Relaxed structures: Pm-3m HoRh(111) on Fm-3m Au(111)

7 cells of HoRh(111) on 19 of Au(111), with [12-3] along [2-53]; the film is strained by +0.4% and +0.4% in the plane and −0.2% along its normal. The learned potential PET-MAD placed the film on the substrate, for up to three pairs of terminations. DFT then relaxed up to 6 Å on each side of the interface, with the rest of the substrate held and the rest of the film rigid, and the same atoms of each slab alone.

The interface (95 Au, 42 Ho and 42 Rh atoms), relaxed in r2SCAN+rVV10:
179
Lattice="-1.4537 -12.5892 0 10.1757 -7.5535 0 0 0 35.84" pbc="T T F"
Au 8.724 -18.467 6.795
Au 4.363 -15.949 6.795
Au 7.27 -15.949 6.795
Au 0.002 -13.431 6.795
Au 2.909 -13.431 6.795
Au 5.816 -13.431 6.795
Au 8.724 -13.431 6.795
Au 1.455 -10.913 6.795
Au 4.362 -10.913 6.795
Au 7.27 -10.913 6.795
Au 0.002 -8.395 6.795
Au 2.909 -8.396 6.795
Au 5.816 -8.396 6.795
Au 8.724 -8.395 6.795
Au 1.455 -5.878 6.795
Au 4.362 -5.878 6.795
Au 7.27 -5.878 6.795
Au 0.002 -3.36 6.795
Au 2.909 -3.36 6.795
Au 7.269 -17.629 9.223
Au 2.908 -15.111 9.223
Au 5.815 -15.111 9.223
Au 8.722 -15.111 9.223
Au 1.454 -12.593 9.223
Au 4.361 -12.593 9.223
Au 7.269 -12.593 9.223
Au 0 -10.075 9.223
Au 2.908 -10.075 9.223
Au 5.815 -10.075 9.223
Au 8.722 -10.075 9.223
Au 1.454 -7.558 9.223
Au 4.361 -7.558 9.223
Au 7.269 -7.558 9.223
Au 0 -5.04 9.223
Au 2.908 -5.04 9.223
Au 5.815 -5.04 9.223
Au 1.454 -2.522 9.223
Au 0 -0.004 9.223
Au 5.815 -16.786 11.594
Au 8.722 -16.786 11.594
Au 1.454 -14.268 11.594
Au 4.361 -14.268 11.594
Au 7.268 -14.268 11.594
Au 0 -11.75 11.594
Au 2.907 -11.75 11.594
Au 5.815 -11.75 11.594
Au 8.722 -11.75 11.594
Au 1.454 -9.232 11.594
Au 4.361 -9.232 11.594
Au 7.268 -9.232 11.594
Au 0 -6.714 11.594
Au 2.907 -6.714 11.594
Au 5.815 -6.714 11.594
Au 8.722 -6.714 11.594
Au 1.454 -4.196 11.594
Au 4.361 -4.196 11.594
Au 0 -1.679 11.594
Au 4.314 -15.971 13.941
Au 8.728 -13.468 13.932
Au 5.778 -13.439 13.947
Au 4.398 -10.939 13.945
Au 7.332 -10.933 13.944
Au 1.449 -10.846 13.942
Au 2.951 -8.363 13.936
Au 1.455 -5.873 13.908
Au 2.873 -3.335 13.933
Au 8.726 -18.449 13.963
Au 7.266 -15.934 14.001
Au 0.012 -13.425 13.987
Au 2.924 -13.381 13.956
Au -0.042 -8.396 14.001
Au 5.813 -8.399 13.989
Au 8.731 -8.399 13.962
Au 4.396 -5.907 14.013
Au 7.263 -5.875 13.955
Au 0.026 -3.313 14.009
Au 2.804 -15.039 16.246
Au 7.266 -12.706 16.246
Au 3.02 -10.027 16.238
Au 7.232 -17.577 16.334
Au 5.623 -15.132 16.272
Au -1.404 -12.596 16.328
Au 1.494 -12.412 16.259
Au 5.934 -10.209 16.26
Au 1.469 -7.557 16.255
Au 7.231 -7.602 16.333
Au -0.008 -5.06 16.256
Au 2.878 -5.025 16.252
Au -0.097 -10.09 16.503
Au 8.744 -9.987 16.495
Au 5.872 -5.103 16.48
Au 8.751 -15.046 16.724
Au 4.265 -7.547 16.775
Au 1.502 -2.589 16.78
Au 4.367 -12.567 17.33
Rh 6.656 -14.184 18.52
Rh 1.826 -13.739 18.522
Rh 4.615 -9.778 18.518
Rh 8.724 -6.702 18.48
Rh 0.56 -8.503 18.575
Rh 4.18 -5.284 18.569
Rh -0.395 -3.785 18.575
Ho 3.936 -15.348 18.905
Ho 6.983 -11.539 18.904
Ho 2.158 -10.801 18.899
Ho 1.452 -5.858 18.875
Ho 8.034 -16.661 19.029
Ho 6.063 -7.314 19.035
Ho 0.422 -1.122 19.034
Rh 4.346 -12.557 20.143
Rh 8.969 -13.918 20.174
Rh 3.235 -7.879 20.167
Rh 2.319 -3.282 20.169
Rh 5.44 -17.301 20.275
Rh -0.3 -11.122 20.27
Rh 7.921 -9.241 20.276
Ho 6.294 -14.492 21.114
Ho 1.698 -13.267 21.113
Ho 5.059 -9.904 21.112
Ho 0.607 -8.467 21.136
Ho 4.134 -5.248 21.136
Ho -0.414 -3.806 21.138
Ho 8.713 -6.679 21.167
Rh 3.588 -15.201 22.048
Rh 7.019 -11.886 22.05
Rh 1.442 -5.84 22.049
Rh 8.075 -16.604 22.08
Rh 2.434 -10.57 22.05
Rh 5.991 -7.297 22.08
Rh 0.426 -1.167 22.081
Ho 5.387 -17.204 23.033
Ho 8.928 -13.973 23.016
Ho 4.343 -12.551 23.029
Ho -0.209 -11.127 23.031
Ho 7.851 -9.32 23.032
Ho 3.287 -7.869 23.014
Ho 2.274 -3.218 23.016
Rh 6.208 -14.59 24.002
Rh 1.639 -13.151 24.002
Rh 5.17 -9.914 24.002
Rh 0.601 -8.475 24.002
Rh 8.7 -6.677 24.002
Rh 4.131 -5.238 24.002
Rh -0.437 -3.799 24.002
Ho 8.078 -16.627 24.956
Ho 3.51 -15.188 24.956
Ho 7.04 -11.951 24.956
Ho 2.471 -10.512 24.956
Ho 6.002 -7.275 24.956
Ho 1.433 -5.836 24.956
Ho 0.395 -1.16 24.956
Rh 5.377 -17.228 26.018
Rh 8.907 -13.991 26.018
Rh 4.339 -12.552 26.018
Rh -0.23 -11.113 26.018
Rh 7.869 -9.315 26.018
Rh 3.3 -7.876 26.018
Rh 2.262 -3.2 26.018
Ho 6.207 -14.589 26.928
Ho 1.638 -13.151 26.928
Ho 5.168 -9.913 26.928
Ho 0.6 -8.475 26.928
Ho 8.699 -6.676 26.928
Ho 4.13 -5.237 26.928
Ho -0.439 -3.799 26.928
Rh 8.076 -16.627 27.829
Rh 3.508 -15.188 27.829
Rh 7.038 -11.951 27.829
Rh 2.469 -10.512 27.829
Rh 6 -7.275 27.829
Rh 1.431 -5.836 27.829
Rh 0.393 -1.16 27.829
Ho 5.374 -17.224 28.883
Ho 8.904 -13.987 28.883
Ho 4.336 -12.549 28.883
Ho -0.233 -11.11 28.883
Ho 7.866 -9.311 28.883
Ho 3.297 -7.872 28.883
Ho 2.259 -3.197 28.883

The strained slab of Pm-3m HoRh(111) alone (42 Ho and 42 Rh atoms), relaxed in r2SCAN+rVV10:
84
Lattice="-1.4537 -12.5892 0 10.1757 -7.5535 0 0 0 24" pbc="T T F"
Rh 6.221 -14.607 6.942
Rh 1.645 -13.169 6.942
Rh 5.182 -9.925 6.942
Rh 0.622 -8.49 6.942
Rh 8.708 -6.685 6.942
Rh 4.141 -5.247 6.942
Rh -0.429 -3.812 6.942
Ho 8.096 -16.634 7.382
Ho 3.525 -15.194 7.381
Ho 7.053 -11.959 7.381
Ho 2.487 -10.522 7.381
Ho 6.015 -7.281 7.381
Ho 1.447 -5.842 7.381
Ho 0.406 -1.167 7.381
Rh 5.391 -17.231 8.442
Rh 8.922 -13.994 8.443
Rh 4.353 -12.556 8.443
Rh -0.216 -11.117 8.442
Rh 7.882 -9.318 8.442
Rh 3.315 -7.879 8.442
Rh 2.275 -3.203 8.442
Ho 6.226 -14.595 9.452
Ho 1.656 -13.156 9.452
Ho 5.187 -9.918 9.452
Ho 0.62 -8.48 9.452
Ho 8.717 -6.68 9.452
Ho 4.148 -5.241 9.451
Ho -0.421 -3.803 9.452
Rh 8.093 -16.631 10.368
Rh 3.524 -15.192 10.368
Rh 7.053 -11.955 10.369
Rh 2.485 -10.517 10.369
Rh 6.015 -7.279 10.368
Rh 1.447 -5.84 10.368
Rh 0.408 -1.165 10.368
Ho 5.392 -17.228 11.327
Ho 8.923 -13.991 11.327
Ho 4.354 -12.553 11.327
Ho -0.215 -11.114 11.327
Ho 7.884 -9.315 11.327
Ho 3.316 -7.876 11.327
Ho 2.277 -3.2 11.327
Rh 6.222 -14.588 12.322
Rh 1.653 -13.149 12.322
Rh 5.184 -9.912 12.322
Rh 0.615 -8.473 12.322
Rh 8.714 -6.675 12.322
Rh 4.145 -5.236 12.322
Rh -0.424 -3.797 12.322
Ho 8.092 -16.625 13.276
Ho 3.524 -15.186 13.276
Ho 7.054 -11.949 13.276
Ho 2.485 -10.51 13.276
Ho 6.016 -7.273 13.276
Ho 1.447 -5.834 13.276
Ho 0.409 -1.158 13.276
Rh 5.391 -17.227 14.338
Rh 8.921 -13.989 14.338
Rh 4.352 -12.551 14.338
Rh -0.216 -11.112 14.338
Rh 7.883 -9.313 14.338
Rh 3.314 -7.875 14.338
Rh 2.276 -3.199 14.338
Ho 6.22 -14.588 15.248
Ho 1.652 -13.149 15.248
Ho 5.182 -9.912 15.248
Ho 0.613 -8.473 15.248
Ho 8.712 -6.675 15.248
Ho 4.144 -5.236 15.248
Ho -0.425 -3.797 15.248
Rh 8.09 -16.625 16.149
Rh 3.521 -15.186 16.149
Rh 7.052 -11.949 16.149
Rh 2.483 -10.51 16.149
Rh 6.013 -7.273 16.149
Rh 1.445 -5.834 16.149
Rh 0.406 -1.158 16.149
Ho 5.388 -17.223 17.203
Ho 8.918 -13.986 17.203
Ho 4.35 -12.547 17.203
Ho -0.219 -11.108 17.203
Ho 7.88 -9.31 17.203
Ho 3.311 -7.871 17.203
Ho 2.273 -3.195 17.203

The interface (95 Au, 42 Ho and 42 Rh atoms), relaxed in r2SCAN+rVV10:
179
Lattice="-1.4537 -12.5892 0 10.1757 -7.5535 0 0 0 35.84" pbc="T T F"
Au 8.724 -18.467 6.785
Au 4.363 -15.949 6.785
Au 7.27 -15.949 6.785
Au 0.002 -13.431 6.785
Au 2.909 -13.431 6.785
Au 5.816 -13.431 6.785
Au 8.724 -13.431 6.785
Au 1.455 -10.913 6.785
Au 4.362 -10.913 6.785
Au 7.27 -10.913 6.785
Au 0.002 -8.395 6.785
Au 2.909 -8.396 6.785
Au 5.816 -8.396 6.785
Au 8.724 -8.395 6.785
Au 1.455 -5.878 6.785
Au 4.362 -5.878 6.785
Au 7.27 -5.878 6.785
Au 0.002 -3.36 6.785
Au 2.909 -3.36 6.785
Au 7.269 -17.629 9.213
Au 2.908 -15.111 9.213
Au 5.815 -15.111 9.213
Au 8.722 -15.111 9.213
Au 1.454 -12.593 9.213
Au 4.361 -12.593 9.213
Au 7.269 -12.593 9.213
Au 0 -10.075 9.213
Au 2.908 -10.075 9.213
Au 5.815 -10.075 9.213
Au 8.722 -10.075 9.213
Au 1.454 -7.558 9.213
Au 4.361 -7.558 9.213
Au 7.269 -7.558 9.213
Au 0 -5.04 9.213
Au 2.908 -5.04 9.213
Au 5.815 -5.04 9.213
Au 1.454 -2.522 9.213
Au 0 -0.004 9.213
Au 5.815 -16.786 11.584
Au 8.722 -16.786 11.584
Au 1.454 -14.268 11.584
Au 4.361 -14.268 11.584
Au 7.268 -14.268 11.584
Au 0 -11.75 11.584
Au 2.907 -11.75 11.584
Au 5.815 -11.75 11.584
Au 8.722 -11.75 11.584
Au 1.454 -9.232 11.584
Au 4.361 -9.232 11.584
Au 7.268 -9.232 11.584
Au 0 -6.714 11.584
Au 2.907 -6.714 11.584
Au 5.815 -6.714 11.584
Au 8.722 -6.714 11.584
Au 1.454 -4.196 11.584
Au 4.361 -4.196 11.584
Au 0 -1.679 11.584
Au 7.455 -15.793 13.925
Au 2.887 -13.486 13.893
Au 8.798 -13.416 13.948
Au 7.072 -11.285 13.932
Au 5.923 -8.691 13.907
Au 4.755 -15.731 14.004
Au 0.036 -13.329 14.013
Au -0.974 -10.742 13.973
Au 9.723 -10.503 13.961
Au 2.795 -8.896 14
Au 1.801 -6.227 13.993
Au 6.868 -6.002 14.031
Au 2.229 -3.38 13.983
Au 4.354 -11.164 14.085
Au 0.083 -8.279 14.086
Au 8.9 -7.809 14.055
Au 4.308 -5.242 14.112
Au 5.967 -13.411 15.211
Au 1.499 -11.136 15.197
Au 7.229 -17.684 15.806
Au 2.632 -15.587 15.784
Au 7.959 -9.535 15.832
Au 4.389 -7.487 15.752
Au 0.349 -4.875 15.769
Au 0.442 -13.522 16.723
Au 3.23 -12.999 16.694
Au 3.781 -10.244 16.678
Au -0.465 -9.152 16.673
Au 2.821 -5.473 16.834
Au 5.136 -15.378 16.902
Au 8.037 -12.095 16.859
Au 7.153 -7.161 16.92
Au 1.986 -8.199 17.495
Au 8.696 -19.261 17.616
Au 7.774 -14.771 17.563
Au 5.419 -5.143 17.762
Au 1.12 -3.357 17.82
Au 6.268 -10.01 17.861
Ho 1.338 -11.076 18.231
Ho 5.576 -12.723 18.302
Ho 9.117 -9.218 18.433
Ho 0.157 -6.182 18.367
Ho 3.809 -2.847 18.549
Ho 6.756 -17.266 18.579
Ho 4.661 -7.782 18.589
Rh -0.693 -8.973 19.496
Rh 0.34 -13.63 19.571
Rh 8.419 -11.823 19.641
Rh 3.903 -10.47 19.585
Rh 4.917 -15.114 19.739
Rh 7.383 -7.249 19.733
Rh 2.84 -5.687 19.653
Ho 1.951 -8.386 20.447
Ho 8.708 -19.189 20.509
Ho 7.633 -14.483 20.476
Ho 3.056 -12.989 20.548
Ho 6.553 -9.885 20.637
Ho 5.514 -5.138 20.625
Ho 0.963 -3.676 20.599
Rh 1.187 -11.008 21.388
Rh 0.138 -6.339 21.415
Rh 6.815 -17.151 21.478
Rh 5.732 -12.497 21.465
Rh 9.265 -9.222 21.472
Rh 4.674 -7.783 21.496
Rh 3.677 -3.064 21.498
Ho -0.689 -8.982 22.434
Ho 4.934 -15.084 22.509
Ho 0.353 -13.638 22.474
Ho 8.447 -11.889 22.486
Ho 3.843 -10.403 22.474
Ho 7.424 -7.191 22.5
Ho 2.813 -5.763 22.477
Rh 8.669 -19.169 23.399
Rh 7.633 -14.506 23.393
Rh 3.043 -13.048 23.402
Rh 6.568 -9.838 23.446
Rh 1.992 -8.388 23.379
Rh 5.53 -5.146 23.442
Rh 0.967 -3.697 23.43
Ho 6.782 -17.134 24.399
Ho 5.744 -12.458 24.399
Ho 1.175 -11.019 24.399
Ho 9.274 -9.221 24.399
Ho 4.705 -7.782 24.399
Ho 0.137 -6.343 24.399
Ho 3.667 -3.106 24.399
Rh 4.911 -15.096 25.382
Rh 0.342 -13.658 25.382
Rh 8.441 -11.859 25.382
Rh 3.872 -10.42 25.382
Rh -0.696 -8.982 25.382
Rh 7.403 -7.183 25.382
Rh 2.834 -5.744 25.382
Ho 8.65 -19.173 26.307
Ho 7.611 -14.497 26.307
Ho 3.043 -13.058 26.307
Ho 6.573 -9.821 26.307
Ho 2.004 -8.382 26.307
Ho 5.535 -5.145 26.307
Ho 0.966 -3.706 26.307
Rh 6.78 -17.136 27.337
Rh 5.742 -12.46 27.337
Rh 1.173 -11.021 27.337
Rh 9.272 -9.222 27.337
Rh 4.704 -7.784 27.337
Rh 0.135 -6.345 27.337
Rh 3.665 -3.108 27.337
Ho 4.91 -15.098 28.449
Ho 0.341 -13.659 28.449
Ho 8.44 -11.861 28.449
Ho 3.871 -10.422 28.449
Ho -0.697 -8.983 28.449
Ho 7.402 -7.184 28.449
Ho 2.833 -5.746 28.449
Rh 8.642 -19.179 28.891
Rh 7.604 -14.503 28.891
Rh 3.035 -13.064 28.891
Rh 6.565 -9.827 28.891
Rh 1.997 -8.388 28.891
Rh 5.527 -5.151 28.891
Rh 0.958 -3.712 28.891

The strained slab of Pm-3m HoRh(111) alone (42 Ho and 42 Rh atoms), relaxed in r2SCAN+rVV10:
84
Lattice="-1.4537 -12.5892 0 10.1757 -7.5535 0 0 0 24" pbc="T T F"
Ho 6.776 -17.13 6.963
Ho 5.738 -12.454 6.963
Ho 1.169 -11.015 6.963
Ho 9.268 -9.217 6.963
Ho 4.699 -7.778 6.963
Ho 0.131 -6.339 6.963
Ho 3.661 -3.102 6.963
Rh 4.91 -15.095 7.961
Rh 0.341 -13.657 7.961
Rh 8.44 -11.858 7.961
Rh 3.871 -10.419 7.961
Rh -0.697 -8.981 7.961
Rh 7.402 -7.182 7.961
Rh 2.833 -5.743 7.961
Ho 8.651 -19.172 8.841
Ho 7.612 -14.497 8.841
Ho 3.044 -13.058 8.841
Ho 6.574 -9.82 8.841
Ho 2.005 -8.382 8.841
Ho 5.536 -5.144 8.841
Ho 0.967 -3.706 8.841
Rh 6.782 -17.135 9.749
Rh 5.744 -12.459 9.749
Rh 1.175 -11.021 9.749
Rh 9.274 -9.222 9.749
Rh 4.705 -7.783 9.749
Rh 0.137 -6.345 9.749
Rh 3.667 -3.107 9.749
Ho 4.914 -15.101 10.769
Ho 0.345 -13.662 10.769
Ho 8.444 -11.864 10.769
Ho 3.875 -10.425 10.769
Ho -0.694 -8.986 10.769
Ho 7.406 -7.188 10.769
Ho 2.837 -5.749 10.769
Rh 8.652 -19.178 11.708
Rh 7.614 -14.502 11.708
Rh 3.045 -13.063 11.708
Rh 6.575 -9.826 11.708
Rh 2.007 -8.387 11.708
Rh 5.537 -5.15 11.708
Rh 0.968 -3.711 11.708
Ho 6.783 -17.142 12.705
Ho 5.744 -12.466 12.705
Ho 1.176 -11.027 12.705
Ho 9.275 -9.228 12.705
Ho 4.706 -7.79 12.705
Ho 0.137 -6.351 12.705
Ho 3.668 -3.114 12.705
Rh 4.912 -15.104 13.688
Rh 0.343 -13.665 13.688
Rh 8.442 -11.867 13.688
Rh 3.873 -10.428 13.688
Rh -0.696 -8.989 13.688
Rh 7.404 -7.191 13.688
Rh 2.835 -5.752 13.688
Ho 8.651 -19.181 14.613
Ho 7.612 -14.505 14.613
Ho 3.043 -13.066 14.613
Ho 6.574 -9.829 14.613
Ho 2.005 -8.39 14.613
Ho 5.536 -5.153 14.613
Ho 0.967 -3.714 14.613
Rh 6.781 -17.143 15.643
Rh 5.743 -12.467 15.643
Rh 1.174 -11.029 15.643
Rh 9.273 -9.23 15.643
Rh 4.704 -7.791 15.643
Rh 0.136 -6.353 15.643
Rh 3.666 -3.115 15.643
Ho 4.911 -15.105 16.755
Ho 0.342 -13.667 16.755
Ho 8.441 -11.868 16.755
Ho 3.872 -10.429 16.755
Ho -0.696 -8.991 16.755
Ho 7.403 -7.192 16.755
Ho 2.834 -5.754 16.755
Rh 8.643 -19.186 17.196
Rh 7.604 -14.511 17.196
Rh 3.036 -13.072 17.196
Rh 6.566 -9.835 17.196
Rh 1.997 -8.396 17.196
Rh 5.528 -5.159 17.196
Rh 0.959 -3.72 17.196
